Relaxed structures: Fm-3m TiN(100) on P212121 BeO2H2(011)

4 cells of TiN(100) on 1 of BeO2H2(011), with [001] along [100]; the film is strained by +4.7% and −1.7% in the plane and −0.3% along its normal. The learned potential PET-MAD placed the film on the substrate, for up to three pairs of terminations. DFT then relaxed up to 6 Å on each side of the interface, with the rest of the substrate held and the rest of the film rigid, and the same atoms of each slab alone.

The interface (16 Be, 32 H, 24 N, 32 O and 24 Ti atoms), relaxed in r2SCAN+rVV10:
128
Lattice="4.4319 0 0 0 8.3211 0 0 0 40.96" pbc="T T F"
H 3.747 5.88 6.689
H 0.999 7.429 6.821
O 2.927 5.411 6.865
H 3.306 4.267 7.377
O 0.931 7.043 7.692
H 2.766 0.782 7.969
O 3.722 0.74 8.064
O 3.529 3.417 8.068
Be 2.112 5.992 8.112
Be 4.33 2.154 8.227
H 0.546 4.508 8.595
Be 4.325 7.706 8.754
O 1.295 2.133 8.89
O 1.429 4.758 8.927
Be 2.316 3.397 9.128
O 3.093 6.764 9.183
H 1.316 1.375 9.505
H 3.286 6.354 10.043
H 1.647 7.646 9.988
O 0.768 8.053 10.108
O 2.923 3.205 10.63
H 1.017 4.873 10.659
H 3.813 3.582 10.763
H 3.408 1.525 11.192
O 0.821 4.476 11.529
Be 0.158 7.928 11.617
O 3.611 0.88 11.9
O 3.692 6.566 11.863
Be 2.058 3.521 11.992
H 2.8 6.855 12.15
H 0.584 1.908 12.427
Be 4.274 5.242 12.584
O 1.476 2.197 12.713
O 1.395 7.883 12.677
Be 2.374 0.835 12.959
O 3.037 4.287 13.047
H 1.192 7.238 13.385
H 1.632 5.181 13.78
H 3.24 3.895 13.921
O 0.74 5.558 13.931
O 2.955 0.701 14.462
H 1.024 2.364 14.472
H 3.848 1.079 14.613
H 3.408 7.343 15.008
O 0.821 1.972 15.345
Be 0.158 5.424 15.434
O 3.692 4.063 15.68
O 3.611 6.697 15.716
Be 2.058 1.018 15.809
H 2.8 4.351 15.966
H 0.584 7.725 16.243
Be 4.274 2.738 16.401
O 1.395 5.379 16.493
O 1.476 8.014 16.53
Be 2.374 6.652 16.776
O 3.037 1.784 16.864
H 1.188 4.749 17.207
H 1.605 2.674 17.625
H 3.237 1.379 17.729
O 0.713 3.047 17.769
O 3.011 6.523 18.275
H 1.1 8.242 18.337
H 3.888 6.933 18.382
H 3.552 4.887 18.899
O 0.947 7.865 19.221
Be 0.109 2.874 19.267
O 3.677 1.509 19.503
O 3.537 4.135 19.526
Be 2.149 6.884 19.638
H 2.789 1.751 19.82
Be 2.172 4.15 20.246
Be 4.367 0.264 20.293
O 1.35 2.87 20.324
O 1.513 5.532 20.276
H 0.561 5.497 20.42
O 3.197 7.52 20.709
H 1.153 2.191 21.045
H 3.536 6.941 21.407
H 1.675 0.318 21.547
O 0.798 0.737 21.556
N 2.792 4.937 23.622
Ti 0.559 0.783 23.719
N 2.805 0.778 23.667
N 0.579 2.874 23.653
N 0.572 6.997 23.651
Ti 2.804 2.859 23.819
Ti 0.588 4.933 23.819
Ti 2.778 7.017 23.83
N 0.583 0.777 25.773
Ti 2.808 0.776 25.812
Ti 0.581 2.829 25.816
N 2.799 2.861 25.783
N 0.584 4.937 25.783
Ti 2.804 4.939 25.817
Ti 0.57 7.045 25.814
N 2.793 7.015 25.792
Ti 0.585 0.778 27.87
N 2.799 0.778 27.919
N 0.588 2.859 27.917
Ti 2.805 2.86 27.875
Ti 0.584 4.937 27.873
N 2.8 4.937 27.917
N 0.588 7.017 27.917
Ti 2.803 7.016 27.874
N 0.588 0.777 29.988
Ti 2.8 0.778 30.015
Ti 0.584 2.858 30.015
N 2.804 2.857 29.988
N 0.588 4.937 29.988
Ti 2.8 4.938 30.015
Ti 0.584 7.018 30.015
N 2.804 7.018 29.988
Ti 0.588 0.775 32.087
N 2.804 0.775 32.108
N 0.589 2.856 32.108
Ti 2.804 2.856 32.087
Ti 0.588 4.936 32.087
N 2.804 4.936 32.108
N 0.589 7.016 32.108
Ti 2.804 7.016 32.087
Ti 2.805 0.775 34.076
Ti 0.59 2.855 34.076
Ti 2.805 4.936 34.076
Ti 0.59 7.016 34.076
N 0.591 0.777 34.247
N 2.807 2.857 34.247
N 0.591 4.937 34.247
N 2.807 7.018 34.247

The strained slab of Fm-3m TiN(100) alone (24 N and 24 Ti atoms), relaxed in r2SCAN+rVV10:
48
Lattice="4.4319 0 0 0 8.3211 0 0 0 24" pbc="T T F"
N 2.831 0.783 6.701
N 0.615 2.863 6.701
N 2.83 4.943 6.701
N 0.616 7.024 6.701
Ti 0.615 0.783 6.86
Ti 2.831 2.863 6.86
Ti 0.616 4.943 6.86
Ti 2.83 7.023 6.86
N 0.615 0.783 8.832
N 2.831 2.863 8.832
N 0.616 4.943 8.832
N 2.831 7.024 8.832
Ti 2.832 0.783 8.872
Ti 0.615 2.863 8.872
Ti 2.832 4.943 8.872
Ti 0.615 7.024 8.872
Ti 0.615 0.782 10.921
Ti 2.832 2.863 10.921
Ti 0.615 4.943 10.921
Ti 2.832 7.023 10.921
N 2.831 0.783 10.972
N 0.615 2.863 10.972
N 2.831 4.943 10.972
N 0.615 7.023 10.972
N 0.617 0.782 13.04
N 2.833 2.863 13.04
N 0.617 4.943 13.04
N 2.833 7.023 13.04
Ti 2.829 0.783 13.067
Ti 0.613 2.864 13.067
Ti 2.829 4.944 13.067
Ti 0.613 7.024 13.067
Ti 0.617 0.781 15.139
Ti 2.833 2.861 15.139
Ti 0.617 4.942 15.139
Ti 2.833 7.022 15.139
N 2.834 0.781 15.16
N 0.618 2.861 15.16
N 2.834 4.941 15.16
N 0.618 7.022 15.16
Ti 2.835 0.781 17.128
Ti 0.619 2.861 17.128
Ti 2.835 4.941 17.128
Ti 0.619 7.021 17.128
N 0.62 0.782 17.299
N 2.836 2.863 17.299
N 0.62 4.943 17.299
N 2.836 7.023 17.299
